Relaxed structures from a DFT study of an adlayer of HfCp on Hf/N-terminated HfN(100)

They can include metastable forms and reference structures, such as a clean host or a free molecule. Learned potentials proposed many of the starting structures, and made any amorphous part.

A slab (C5H5Hf41N40, net moment 1.5 μB), relaxed in rev-vdW-DF2 with the first 40 atoms held:
91
Lattice="10.1277 0 0 0 10.1277 0 0 0 27.5" pbc="T T F"
N 0.01 0 6
Hf 5.074 0 6
N 3.048 1.013 6
Hf 8.112 1.013 6
Hf 1.023 2.026 6
N 6.087 2.026 6
Hf 4.061 3.038 6
N 9.125 3.038 6
N 2.035 4.051 6
Hf 7.099 4.051 6
Hf 0.01 5.064 6
N 5.074 5.064 6
Hf 3.048 6.077 6
N 8.112 6.077 6
N 1.023 7.089 6
Hf 6.087 7.089 6
N 4.061 8.102 6
Hf 9.125 8.102 6
Hf 2.035 9.115 6
N 7.099 9.115 6
Hf 0.01 0 8.265
N 5.074 0 8.265
Hf 3.048 1.013 8.265
N 8.112 1.013 8.265
N 1.023 2.026 8.265
Hf 6.087 2.026 8.265
N 4.061 3.038 8.265
Hf 9.125 3.038 8.265
Hf 2.035 4.051 8.265
N 7.099 4.051 8.265
N 0.01 5.064 8.265
Hf 5.074 5.064 8.265
N 3.048 6.077 8.265
Hf 8.112 6.077 8.265
Hf 1.023 7.089 8.265
N 6.087 7.089 8.265
Hf 4.061 8.102 8.265
N 9.125 8.102 8.265
N 2.035 9.115 8.265
Hf 7.099 9.115 8.265
Hf 5.074 0 10.524
Hf 8.115 1.025 10.523
Hf 1.018 2.045 10.522
Hf 4.049 3.041 10.523
Hf 7.119 4.056 10.522
Hf 3.028 6.072 10.522
Hf 6.098 7.087 10.523
Hf 9.13 8.082 10.522
Hf 2.033 9.103 10.523
N 0.01 0 10.557
N 3.043 1.01 10.553
N 6.084 2.031 10.553
N 9.129 3.042 10.571
N 2.032 4.055 10.571
Hf 0.01 5.064 10.612
N 5.074 5.064 10.557
N 8.116 6.072 10.571
N 1.019 7.086 10.571
N 4.064 8.097 10.553
N 7.105 9.118 10.553
Hf 0.01 0 12.704
Hf 3.055 0.999 12.705
Hf 6.073 2.019 12.705
Hf 5.074 5.064 12.705
Hf 4.075 8.108 12.705
Hf 7.093 9.128 12.705
N 1.037 1.987 12.792
Hf 9.097 2.992 12.797
Hf 2.082 4.023 12.797
N 7.061 4.037 12.792
N 0.01 5.064 12.799
N 3.087 6.091 12.792
Hf 8.066 6.104 12.797
Hf 1.05 7.136 12.797
N 9.111 8.141 12.792
N 5.074 0 12.85
N 8.109 1.005 12.861
N 4.069 3.035 12.861
N 6.079 7.093 12.861
N 2.039 9.122 12.861
Hf 0.01 5.066 14.918
H 2.26 4.631 17.126
C 1.193 4.84 17.117
C 9.306 5.952 17.119
C 0.59 6.131 17.098
H 8.56 6.744 17.122
H 1.115 7.082 17.102
H 0.285 2.793 17.164
C 0.153 3.873 17.151
H 8.056 4.096 17.162
C 9.04 4.558 17.152

A slab (C5H5Hf41N40, net moment 1.1 μB), relaxed in rev-vdW-DF2 with the first 40 atoms held:
91
Lattice="10.1277 0 0 0 10.1277 0 0 0 27.5" pbc="T T F"
N 0.01 0 6
Hf 5.074 0 6
N 3.048 1.013 6
Hf 8.112 1.013 6
Hf 1.023 2.026 6
N 6.087 2.026 6
Hf 4.061 3.038 6
N 9.125 3.038 6
N 2.035 4.051 6
Hf 7.099 4.051 6
Hf 0.01 5.064 6
N 5.074 5.064 6
Hf 3.048 6.077 6
N 8.112 6.077 6
N 1.023 7.089 6
Hf 6.087 7.089 6
N 4.061 8.102 6
Hf 9.125 8.102 6
Hf 2.035 9.115 6
N 7.099 9.115 6
Hf 0.01 0 8.265
N 5.074 0 8.265
Hf 3.048 1.013 8.265
N 8.112 1.013 8.265
N 1.023 2.026 8.265
Hf 6.087 2.026 8.265
N 4.061 3.038 8.265
Hf 9.125 3.038 8.265
Hf 2.035 4.051 8.265
N 7.099 4.051 8.265
N 0.01 5.064 8.265
Hf 5.074 5.064 8.265
N 3.048 6.077 8.265
Hf 8.112 6.077 8.265
Hf 1.023 7.089 8.265
N 6.087 7.089 8.265
Hf 4.061 8.102 8.265
N 9.125 8.102 8.265
N 2.035 9.115 8.265
Hf 7.099 9.115 8.265
Hf 8.122 1.006 10.521
Hf 1.027 2.003 10.518
Hf 4.06 3.028 10.518
Hf 7.096 4.047 10.525
Hf 0.015 5.077 10.526
Hf 3.043 6.097 10.527
Hf 6.073 7.092 10.522
Hf 9.147 8.107 10.526
Hf 5.054 10.122 10.519
N 3.046 1.01 10.574
N 6.087 2.016 10.552
N 9.131 3.043 10.558
N 2.036 4.049 10.557
N 5.068 5.063 10.555
N 8.11 6.08 10.555
N 1.026 7.092 10.562
N 4.058 8.106 10.569
Hf 2.034 9.111 10.615
N 7.1 9.113 10.559
N 0.013 10.123 10.571
Hf 6.097 2.03 12.704
Hf 9.115 3.044 12.704
Hf 2.038 4.044 12.697
Hf 5.081 5.048 12.704
Hf 8.093 6.069 12.701
Hf 7.099 9.115 12.705
N 5.109 0.009 12.791
Hf 10.092 0.026 12.807
Hf 3.071 1.048 12.805
N 1.007 2.058 12.79
N 4.064 3.041 12.846
N 0 5.038 12.833
N 3.06 6.035 12.804
Hf 1.004 7.054 12.809
Hf 4.11 8.074 12.807
N 9.088 8.085 12.804
N 2.046 9.131 12.773
N 8.102 1.016 12.863
N 7.099 4.05 12.852
N 6.096 7.083 12.863
Hf 2.002 9.03 14.886
H 0.54 6.137 15.07
C 0.978 6.969 15.642
H 3.087 6.263 15.999
H 9.307 8.25 16.094
C 2.286 6.957 16.239
C 0.221 8.009 16.288
C 2.334 7.995 17.201
C 1.068 8.638 17.233
H 3.2 8.264 17.802
H 0.799 9.483 17.863

A slab (C5H5Hf41N40, net moment 1.1 μB), relaxed in rev-vdW-DF2 with the first 40 atoms held:
91
Lattice="10.1277 0 0 0 10.1277 0 0 0 27.5" pbc="T T F"
N 0.01 0 6
Hf 5.074 0 6
N 3.048 1.013 6
Hf 8.112 1.013 6
Hf 1.023 2.026 6
N 6.087 2.026 6
Hf 4.061 3.038 6
N 9.125 3.038 6
N 2.035 4.051 6
Hf 7.099 4.051 6
Hf 0.01 5.064 6
N 5.074 5.064 6
Hf 3.048 6.077 6
N 8.112 6.077 6
N 1.023 7.089 6
Hf 6.087 7.089 6
N 4.061 8.102 6
Hf 9.125 8.102 6
Hf 2.035 9.115 6
N 7.099 9.115 6
Hf 0.01 0 8.265
N 5.074 0 8.265
Hf 3.048 1.013 8.265
N 8.112 1.013 8.265
N 1.023 2.026 8.265
Hf 6.087 2.026 8.265
N 4.061 3.038 8.265
Hf 9.125 3.038 8.265
Hf 2.035 4.051 8.265
N 7.099 4.051 8.265
N 0.01 5.064 8.265
Hf 5.074 5.064 8.265
N 3.048 6.077 8.265
Hf 8.112 6.077 8.265
Hf 1.023 7.089 8.265
N 6.087 7.089 8.265
Hf 4.061 8.102 8.265
N 9.125 8.102 8.265
N 2.035 9.115 8.265
Hf 7.099 9.115 8.265
Hf 8.092 1.007 10.519
Hf 1.033 2.019 10.521
Hf 4.065 3.016 10.518
Hf 7.098 4.041 10.518
Hf 0.006 5.06 10.525
Hf 3.053 6.09 10.526
Hf 6.081 7.11 10.527
Hf 9.111 8.105 10.522
Hf 2.057 9.12 10.526
N 3.051 1.008 10.57
N 6.084 2.023 10.574
N 9.125 3.029 10.552
N 2.041 4.056 10.558
N 5.074 5.062 10.557
N 8.106 6.076 10.555
N 1.02 7.093 10.554
N 4.064 8.105 10.562
N 7.096 9.119 10.57
N 0.01 10.126 10.559
Hf 5.072 10.124 10.615
Hf 0.008 0 12.705
Hf 9.135 3.043 12.704
Hf 2.024 4.058 12.704
Hf 5.076 5.057 12.698
Hf 8.119 6.061 12.704
Hf 1.003 7.082 12.7
N 5.083 0.017 12.773
Hf 3.002 1.04 12.806
N 8.146 1.022 12.791
Hf 6.109 2.06 12.805
N 4.045 3.071 12.79
N 7.101 4.054 12.846
N 3.037 6.052 12.834
N 6.097 7.048 12.804
Hf 4.042 8.068 12.808
N 1.998 9.098 12.803
Hf 7.147 9.087 12.808
N 1.012 2.029 12.863
N 0.009 5.063 12.852
N 9.134 8.096 12.863
Hf 5.034 10.046 14.885
H 3.554 7.162 15.072
C 3.989 7.995 15.645
H 6.09 7.28 16.031
H 2.193 9.289 16.067
C 5.291 7.981 16.257
C 3.231 9.044 16.274
C 5.334 9.025 17.211
C 4.071 9.676 17.223
H 3.8 0.4 17.844
H 6.194 9.294 17.82

A slab (C10H10Hf42N40), relaxed in rev-vdW-DF2 with the first 40 atoms held:
102
Lattice="10.1277 0 0 0 10.1277 0 0 0 27.5" pbc="T T F"
N 0.01 0 6
Hf 5.074 0 6
N 3.048 1.013 6
Hf 8.112 1.013 6
Hf 1.023 2.026 6
N 6.087 2.026 6
Hf 4.061 3.038 6
N 9.125 3.038 6
N 2.035 4.051 6
Hf 7.099 4.051 6
Hf 0.01 5.064 6
N 5.074 5.064 6
Hf 3.048 6.077 6
N 8.112 6.077 6
N 1.023 7.089 6
Hf 6.087 7.089 6
N 4.061 8.102 6
Hf 9.125 8.102 6
Hf 2.035 9.115 6
N 7.099 9.115 6
Hf 0.01 0 8.265
N 5.074 0 8.265
Hf 3.048 1.013 8.265
N 8.112 1.013 8.265
N 1.023 2.026 8.265
Hf 6.087 2.026 8.265
N 4.061 3.038 8.265
Hf 9.125 3.038 8.265
Hf 2.035 4.051 8.265
N 7.099 4.051 8.265
N 0.01 5.064 8.265
Hf 5.074 5.064 8.265
N 3.048 6.077 8.265
Hf 8.112 6.077 8.265
Hf 1.023 7.089 8.265
N 6.087 7.089 8.265
Hf 4.061 8.102 8.265
N 9.125 8.102 8.265
N 2.035 9.115 8.265
Hf 7.099 9.115 8.265
Hf 8.091 1.006 10.519
Hf 1.046 2.028 10.513
Hf 7.082 4.044 10.511
Hf 0.028 5.059 10.511
Hf 3.063 6.074 10.519
Hf 6.072 7.11 10.511
Hf 9.103 8.113 10.517
Hf 2.053 9.124 10.516
N 0.01 0 10.555
Hf 5.073 0.005 10.594
N 3.055 1.005 10.565
N 6.086 2.021 10.565
Hf 4.061 3.02 10.597
N 9.127 3.034 10.552
N 2.045 4.051 10.572
N 5.073 5.063 10.572
N 8.111 6.075 10.551
N 1.02 7.095 10.557
N 4.058 8.11 10.599
N 7.09 9.12 10.602
Hf 9.146 3.047 12.694
Hf 8.136 6.059 12.684
Hf 0.999 7.096 12.698
Hf 10.117 10.123 12.697
Hf 2.951 0.995 12.837
N 8.155 1.027 12.805
N 0.977 2.01 12.797
Hf 6.181 2.062 12.835
N 4.059 3.043 12.774
Hf 2.002 4.096 12.784
N 7.149 4.072 12.794
Hf 5.098 5.092 12.765
N 3.028 6.112 12.798
N 6.097 7.068 12.751
Hf 4.024 8.086 12.848
N 1.992 9.097 12.805
Hf 7.128 9.098 12.85
N 5.084 10.104 12.795
N 0.009 5.066 12.862
N 9.125 8.1 12.852
Hf 4.089 2.998 14.904
H 4.652 6.997 14.941
H 7.177 7.816 14.947
Hf 5.003 0.209 14.978
C 4.931 8.007 15.307
C 6.364 8.454 15.333
C 4.327 8.532 16.528
C 6.534 9.213 16.564
H 3.294 8.371 16.831
H 3.415 5.351 16.938
H 7.469 9.66 16.898
C 5.074 3.862 17.032
C 3.732 4.313 17.018
H 5.961 4.491 16.994
H 1.79 3.201 17.076
C 2.877 3.184 17.073
C 3.693 2.014 17.181
C 5.064 2.437 17.153
H 5.94 1.824 17.346
C 5.315 9.208 17.274
H 3.322 1.016 17.394
H 5.14 9.731 18.214

A slab (C10H10Hf42N40), relaxed in rev-vdW-DF2 with the first 40 atoms held:
102
Lattice="10.1277 0 0 0 10.1277 0 0 0 27.5" pbc="T T F"
N 0.01 0 6
Hf 5.074 0 6
N 3.048 1.013 6
Hf 8.112 1.013 6
Hf 1.023 2.026 6
N 6.087 2.026 6
Hf 4.061 3.038 6
N 9.125 3.038 6
N 2.035 4.051 6
Hf 7.099 4.051 6
Hf 0.01 5.064 6
N 5.074 5.064 6
Hf 3.048 6.077 6
N 8.112 6.077 6
N 1.023 7.089 6
Hf 6.087 7.089 6
N 4.061 8.102 6
Hf 9.125 8.102 6
Hf 2.035 9.115 6
N 7.099 9.115 6
Hf 0.01 0 8.265
N 5.074 0 8.265
Hf 3.048 1.013 8.265
N 8.112 1.013 8.265
N 1.023 2.026 8.265
Hf 6.087 2.026 8.265
N 4.061 3.038 8.265
Hf 9.125 3.038 8.265
Hf 2.035 4.051 8.265
N 7.099 4.051 8.265
N 0.01 5.064 8.265
Hf 5.074 5.064 8.265
N 3.048 6.077 8.265
Hf 8.112 6.077 8.265
Hf 1.023 7.089 8.265
N 6.087 7.089 8.265
Hf 4.061 8.102 8.265
N 9.125 8.102 8.265
N 2.035 9.115 8.265
Hf 7.099 9.115 8.265
N 0.008 0.002 10.55
Hf 8.089 1.008 10.51
Hf 1.045 2.029 10.511
Hf 7.082 4.046 10.514
Hf 0.024 5.06 10.512
Hf 3.062 6.071 10.527
Hf 6.072 7.106 10.529
Hf 9.104 8.107 10.517
Hf 2.054 9.123 10.519
Hf 5.073 0.004 10.618
N 3.05 1.01 10.552
N 6.086 2.027 10.555
Hf 4.064 3.024 10.604
N 9.126 3.035 10.552
N 2.044 4.051 10.578
N 5.074 5.057 10.577
N 8.111 6.074 10.56
N 1.02 7.093 10.555
N 4.058 8.106 10.557
N 7.092 9.119 10.578
Hf 9.144 3.043 12.694
Hf 8.13 6.07 12.703
Hf 0.997 7.1 12.696
Hf 10.117 10.124 12.693
N 5.072 0 12.808
Hf 2.937 0.995 12.822
N 8.16 1.031 12.791
N 0.974 2.013 12.798
Hf 6.187 2.046 12.834
N 4.071 3.033 12.79
Hf 2.001 4.083 12.791
N 7.149 4.071 12.797
Hf 5.099 5.096 12.777
N 3.024 6.095 12.79
N 6.097 7.074 12.82
Hf 4.027 8.079 12.783
N 1.992 9.099 12.813
Hf 7.153 9.104 12.802
N 0.007 5.068 12.856
N 9.126 8.101 12.859
Hf 5.018 0.095 14.926
Hf 4.081 2.996 14.934
H 3.636 7.164 14.883
H 6.251 7.284 15.545
C 4.115 7.972 15.464
C 5.468 7.925 15.94
H 2.324 9.1 16.243
C 3.388 8.887 16.306
H 3.656 5.703 16.631
H 1.629 3.917 16.746
C 3.749 4.64 16.836
C 2.684 3.698 16.889
C 5.576 8.825 17.025
C 4.956 3.955 17.111
H 5.95 4.397 17.135
C 3.234 2.43 17.224
C 4.293 9.39 17.266
H 2.662 1.522 17.384
C 4.649 2.588 17.357
H 6.482 9.034 17.59
H 5.364 1.837 17.68
H 4.055 10.097 18.056

A slab (C10H10Hf42N40), relaxed in rev-vdW-DF2 with the first 40 atoms held:
102
Lattice="10.1277 0 0 0 10.1277 0 0 0 27.5" pbc="T T F"
N 0.01 0 6
Hf 5.074 0 6
N 3.048 1.013 6
Hf 8.112 1.013 6
Hf 1.023 2.026 6
N 6.087 2.026 6
Hf 4.061 3.038 6
N 9.125 3.038 6
N 2.035 4.051 6
Hf 7.099 4.051 6
Hf 0.01 5.064 6
N 5.074 5.064 6
Hf 3.048 6.077 6
N 8.112 6.077 6
N 1.023 7.089 6
Hf 6.087 7.089 6
N 4.061 8.102 6
Hf 9.125 8.102 6
Hf 2.035 9.115 6
N 7.099 9.115 6
Hf 0.01 0 8.265
N 5.074 0 8.265
Hf 3.048 1.013 8.265
N 8.112 1.013 8.265
N 1.023 2.026 8.265
Hf 6.087 2.026 8.265
N 4.061 3.038 8.265
Hf 9.125 3.038 8.265
Hf 2.035 4.051 8.265
N 7.099 4.051 8.265
N 0.01 5.064 8.265
Hf 5.074 5.064 8.265
N 3.048 6.077 8.265
Hf 8.112 6.077 8.265
Hf 1.023 7.089 8.265
N 6.087 7.089 8.265
Hf 4.061 8.102 8.265
N 9.125 8.102 8.265
N 2.035 9.115 8.265
Hf 7.099 9.115 8.265
N 0.009 0.002 10.549
Hf 8.089 1.008 10.511
Hf 1.046 2.029 10.511
Hf 7.082 4.046 10.514
Hf 0.025 5.06 10.512
Hf 3.062 6.071 10.526
Hf 6.072 7.106 10.529
Hf 9.105 8.107 10.517
Hf 2.054 9.123 10.519
Hf 5.073 0.004 10.618
N 3.05 1.01 10.553
N 6.086 2.026 10.555
Hf 4.064 3.024 10.603
N 9.127 3.035 10.552
N 2.044 4.051 10.578
N 5.074 5.057 10.576
N 8.111 6.074 10.56
N 1.02 7.093 10.555
N 4.058 8.106 10.557
N 7.092 9.118 10.578
Hf 9.145 3.042 12.694
Hf 8.131 6.07 12.703
Hf 0.997 7.1 12.696
Hf 10.117 10.124 12.692
Hf 2.938 0.995 12.823
N 8.162 1.031 12.791
N 0.975 2.013 12.798
Hf 6.188 2.045 12.833
N 4.071 3.032 12.79
Hf 2.001 4.084 12.793
N 7.15 4.071 12.797
Hf 5.099 5.096 12.776
N 3.024 6.095 12.79
N 6.097 7.074 12.819
Hf 4.026 8.078 12.781
N 1.992 9.099 12.813
Hf 7.154 9.104 12.801
N 5.073 10.125 12.811
N 0.008 5.068 12.856
N 9.126 8.101 12.859
Hf 5.02 0.099 14.929
Hf 4.094 2.996 14.932
H 3.646 7.157 14.881
H 6.267 7.286 15.521
C 4.128 7.964 15.46
C 5.485 7.922 15.924
C 3.404 8.872 16.312
H 2.338 9.08 16.259
H 3.781 5.693 16.662
H 1.719 3.95 16.818
C 2.772 3.707 16.93
C 3.856 4.626 16.855
C 5.598 8.817 17.013
C 5.054 3.913 17.091
H 6.059 4.332 17.089
C 3.303 2.425 17.241
C 4.724 2.55 17.334
C 4.313 9.373 17.268
H 2.717 1.528 17.409
H 5.432 1.784 17.637
H 6.508 9.027 17.572
H 4.079 10.075 18.063

A slab (C10H10Hf42N40), relaxed in rev-vdW-DF2 with the first 40 atoms held:
102
Lattice="10.1277 0 0 0 10.1277 0 0 0 27.5" pbc="T T F"
N 0.01 0 6
Hf 5.074 0 6
N 3.048 1.013 6
Hf 8.112 1.013 6
Hf 1.023 2.026 6
N 6.087 2.026 6
Hf 4.061 3.038 6
N 9.125 3.038 6
N 2.035 4.051 6
Hf 7.099 4.051 6
Hf 0.01 5.064 6
N 5.074 5.064 6
Hf 3.048 6.077 6
N 8.112 6.077 6
N 1.023 7.089 6
Hf 6.087 7.089 6
N 4.061 8.102 6
Hf 9.125 8.102 6
Hf 2.035 9.115 6
N 7.099 9.115 6
Hf 0.01 0 8.265
N 5.074 0 8.265
Hf 3.048 1.013 8.265
N 8.112 1.013 8.265
N 1.023 2.026 8.265
Hf 6.087 2.026 8.265
N 4.061 3.038 8.265
Hf 9.125 3.038 8.265
Hf 2.035 4.051 8.265
N 7.099 4.051 8.265
N 0.01 5.064 8.265
Hf 5.074 5.064 8.265
N 3.048 6.077 8.265
Hf 8.112 6.077 8.265
Hf 1.023 7.089 8.265
N 6.087 7.089 8.265
Hf 4.061 8.102 8.265
N 9.125 8.102 8.265
N 2.035 9.115 8.265
Hf 7.099 9.115 8.265
Hf 5.081 0.021 10.521
Hf 8.108 1.034 10.516
Hf 1.019 2.043 10.517
N 9.129 3.04 10.543
Hf 4.074 3.052 10.535
Hf 3.034 6.059 10.525
Hf 6.09 7.071 10.508
Hf 9.13 8.08 10.508
Hf 2.029 9.094 10.514
N 7.102 9.114 10.549
N 3.046 1.008 10.554
N 6.086 2.031 10.564
N 2.036 4.048 10.57
Hf 7.107 4.05 10.609
Hf 0.003 5.065 10.607
N 5.077 5.064 10.584
N 8.109 6.073 10.55
N 1.018 7.08 10.574
N 4.063 8.105 10.564
N 0.007 10.126 10.553
Hf 3.038 0.994 12.691
Hf 4.066 8.118 12.705
Hf 7.096 9.131 12.686
Hf 0.017 10.105 12.695
N 8.124 0.972 12.811
N 1.045 1.981 12.814
Hf 6.07 1.995 12.802
Hf 9.168 2.932 12.8
N 4.051 3.021 12.813
Hf 2.05 4.022 12.797
N 7.113 4.06 12.788
Hf 5.041 5.1 12.792
N 10.122 5.072 12.778
N 3.068 6.092 12.821
Hf 8.075 6.173 12.831
Hf 1.047 7.137 12.796
N 6.064 7.136 12.796
N 9.107 8.144 12.792
N 5.067 10.114 12.83
N 2.038 9.118 12.855
Hf 7.219 4.011 14.92
Hf 10.072 5.047 14.914
H 5.536 1.166 15.017
H 2.707 3.294 15.009
C 6.067 1.939 15.594
C 2.012 3.911 15.598
H 2.999 5.929 15.593
H 8.129 1.058 15.809
C 2.245 5.264 16.007
C 7.395 1.796 16.123
H 4.388 3.308 16.233
C 5.418 2.987 16.337
H 0.603 2.35 16.412
C 0.962 3.376 16.425
C 1.316 5.574 17.023
C 7.563 2.764 17.138
C 6.349 3.494 17.272
C 0.544 4.411 17.302
H 1.21 6.539 17.514
H 8.458 2.902 17.734
H 6.167 4.308 17.971
H 9.907 4.343 18.069

A slab (C15H15Hf43N40), relaxed in rev-vdW-DF2 with the first 40 atoms held:
113
Lattice="10.1277 0 0 0 10.1277 0 0 0 27.5" pbc="T T F"
N 0.01 0 6
Hf 5.074 0 6
N 3.048 1.013 6
Hf 8.112 1.013 6
Hf 1.023 2.026 6
N 6.087 2.026 6
Hf 4.061 3.038 6
N 9.125 3.038 6
N 2.035 4.051 6
Hf 7.099 4.051 6
Hf 0.01 5.064 6
N 5.074 5.064 6
Hf 3.048 6.077 6
N 8.112 6.077 6
N 1.023 7.089 6
Hf 6.087 7.089 6
N 4.061 8.102 6
Hf 9.125 8.102 6
Hf 2.035 9.115 6
N 7.099 9.115 6
Hf 0.01 0 8.265
N 5.074 0 8.265
Hf 3.048 1.013 8.265
N 8.112 1.013 8.265
N 1.023 2.026 8.265
Hf 6.087 2.026 8.265
N 4.061 3.038 8.265
Hf 9.125 3.038 8.265
Hf 2.035 4.051 8.265
N 7.099 4.051 8.265
N 0.01 5.064 8.265
Hf 5.074 5.064 8.265
N 3.048 6.077 8.265
Hf 8.112 6.077 8.265
Hf 1.023 7.089 8.265
N 6.087 7.089 8.265
Hf 4.061 8.102 8.265
N 9.125 8.102 8.265
N 2.035 9.115 8.265
Hf 7.099 9.115 8.265
Hf 8.098 1.03 10.515
Hf 1.013 2.044 10.51
Hf 4.071 3.054 10.528
Hf 3.05 6.067 10.521
N 8.111 6.078 10.524
Hf 9.124 8.098 10.492
Hf 2.051 9.094 10.501
Hf 5.089 10.126 10.52
N 0.016 0.004 10.552
N 3.048 1.009 10.561
N 6.079 2.026 10.567
N 9.127 3.042 10.555
Hf 7.099 4.047 10.592
N 2.036 4.05 10.575
Hf 0.009 5.064 10.591
N 5.075 5.062 10.573
N 1.025 7.086 10.573
Hf 6.081 7.082 10.595
N 4.067 8.1 10.603
N 7.102 9.111 10.576
Hf 3.031 1.003 12.691
N 9.164 8.165 12.718
Hf 0.028 10.115 12.689
N 5.06 0.017 12.791
N 8.128 0.987 12.815
N 1.037 1.992 12.812
Hf 6.057 2.002 12.79
N 4.033 3.024 12.81
Hf 9.16 2.965 12.803
Hf 2.017 4.03 12.796
N 7.103 4.042 12.776
N 0.003 5.087 12.783
Hf 5.003 5.067 12.833
N 3.022 6.068 12.778
Hf 8.155 6.16 12.767
Hf 1.043 7.141 12.785
N 6.099 7.094 12.803
Hf 4.061 8.115 12.809
Hf 7.127 9.146 12.776
N 2.045 9.119 12.864
H 5.447 1.188 14.924
Hf 7.147 4.055 14.938
Hf 9.984 5.111 14.949
H 2.721 3.43 15.008
Hf 6.242 7.006 14.999
H 8.086 1.014 15.519
C 6.028 1.918 15.511
H 2.9 6.066 15.546
C 1.992 4.02 15.587
C 7.382 1.726 15.944
C 2.165 5.386 15.975
H 0.64 2.415 16.4
C 5.433 2.897 16.382
H 4.399 3.23 16.363
C 0.968 3.451 16.419
H 5.683 9.781 16.544
H 3.685 7.974 16.681
C 5.787 8.732 16.8
C 4.739 7.776 16.866
C 7.623 2.601 17.025
C 1.24 5.661 17.01
C 6.997 8.084 17.156
H 7.981 8.546 17.199
C 6.418 3.305 17.305
C 0.52 4.466 17.302
C 5.298 6.534 17.278
H 4.739 5.619 17.455
H 1.108 6.622 17.505
C 6.696 6.727 17.466
H 8.553 2.682 17.578
H 7.413 5.989 17.814
H 6.278 4.027 18.105
H 9.891 4.359 18.075

A slab (C15H15Hf43N40), relaxed in rev-vdW-DF2 with the first 40 atoms held:
113
Lattice="10.1277 0 0 0 10.1277 0 0 0 27.5" pbc="T T F"
N 0.01 0 6
Hf 5.074 0 6
N 3.048 1.013 6
Hf 8.112 1.013 6
Hf 1.023 2.026 6
N 6.087 2.026 6
Hf 4.061 3.038 6
N 9.125 3.038 6
N 2.035 4.051 6
Hf 7.099 4.051 6
Hf 0.01 5.064 6
N 5.074 5.064 6
Hf 3.048 6.077 6
N 8.112 6.077 6
N 1.023 7.089 6
Hf 6.087 7.089 6
N 4.061 8.102 6
Hf 9.125 8.102 6
Hf 2.035 9.115 6
N 7.099 9.115 6
Hf 0.01 0 8.265
N 5.074 0 8.265
Hf 3.048 1.013 8.265
N 8.112 1.013 8.265
N 1.023 2.026 8.265
Hf 6.087 2.026 8.265
N 4.061 3.038 8.265
Hf 9.125 3.038 8.265
Hf 2.035 4.051 8.265
N 7.099 4.051 8.265
N 0.01 5.064 8.265
Hf 5.074 5.064 8.265
N 3.048 6.077 8.265
Hf 8.112 6.077 8.265
Hf 1.023 7.089 8.265
N 6.087 7.089 8.265
Hf 4.061 8.102 8.265
N 9.125 8.102 8.265
N 2.035 9.115 8.265
Hf 7.099 9.115 8.265
Hf 1.024 2.016 10.521
N 6.085 2.026 10.525
Hf 7.099 4.047 10.492
Hf 0.026 5.043 10.501
Hf 3.064 6.075 10.52
Hf 6.072 7.106 10.515
Hf 9.115 8.12 10.51
Hf 2.046 9.13 10.528
N 3.049 1.011 10.574
Hf 8.111 1.013 10.591
Hf 4.055 3.031 10.595
N 9.127 3.035 10.574
N 2.041 4.048 10.603
N 5.077 5.059 10.576
N 8.118 6.08 10.553
N 1.022 7.085 10.562
N 4.054 8.102 10.567
N 7.102 9.118 10.555
N 0.011 10.126 10.576
Hf 5.073 10.123 10.592
N 7.138 4.113 12.719
Hf 8.13 6.063 12.69
Hf 1.006 7.08 12.691
Hf 2.976 1.015 12.833
N 8.104 1.036 12.783
N 0.997 2.016 12.777
Hf 6.128 2.109 12.767
N 4.073 3.042 12.802
Hf 9.145 3.089 12.786
Hf 2.035 4.063 12.809
Hf 5.101 5.095 12.777
N 3.034 6.093 12.791
N 6.103 7.064 12.817
Hf 4.033 8.078 12.79
N 9.139 8.068 12.811
Hf 7.135 9.042 12.804
N 2.007 9.101 12.811
N 5.077 10.12 12.775
Hf 10.118 10.106 12.796
N 0.019 5.067 12.863
Hf 5.121 0.005 14.938
H 3.456 7.246 14.916
Hf 7.958 1.06 14.951
Hf 4.212 2.954 15
H 0.654 9.451 15.015
H 0.895 1.966 15.526
H 6.087 7.111 15.547
C 4.018 7.988 15.507
C 10.077 10.065 15.597
C 0.149 1.304 15.965
C 5.369 7.815 15.96
H 2.361 9.284 16.327
H 8.698 8.496 16.433
C 3.398 8.962 16.363
C 9.044 9.527 16.438
H 3.605 5.732 16.529
H 1.62 3.911 16.639
C 2.672 3.72 16.84
C 3.713 4.683 16.788
C 9.36 1.611 16.999
C 5.582 8.699 17.04
C 4.922 4.046 17.165
H 5.901 4.517 17.221
C 8.619 0.433 17.31
C 3.234 2.483 17.264
C 4.364 9.389 17.298
H 2.679 1.565 17.434
H 9.248 2.58 17.481
C 4.628 2.688 17.474
H 6.502 8.796 17.607
H 5.344 1.955 17.833
H 7.863 0.351 18.086
H 4.203 10.114 18.092
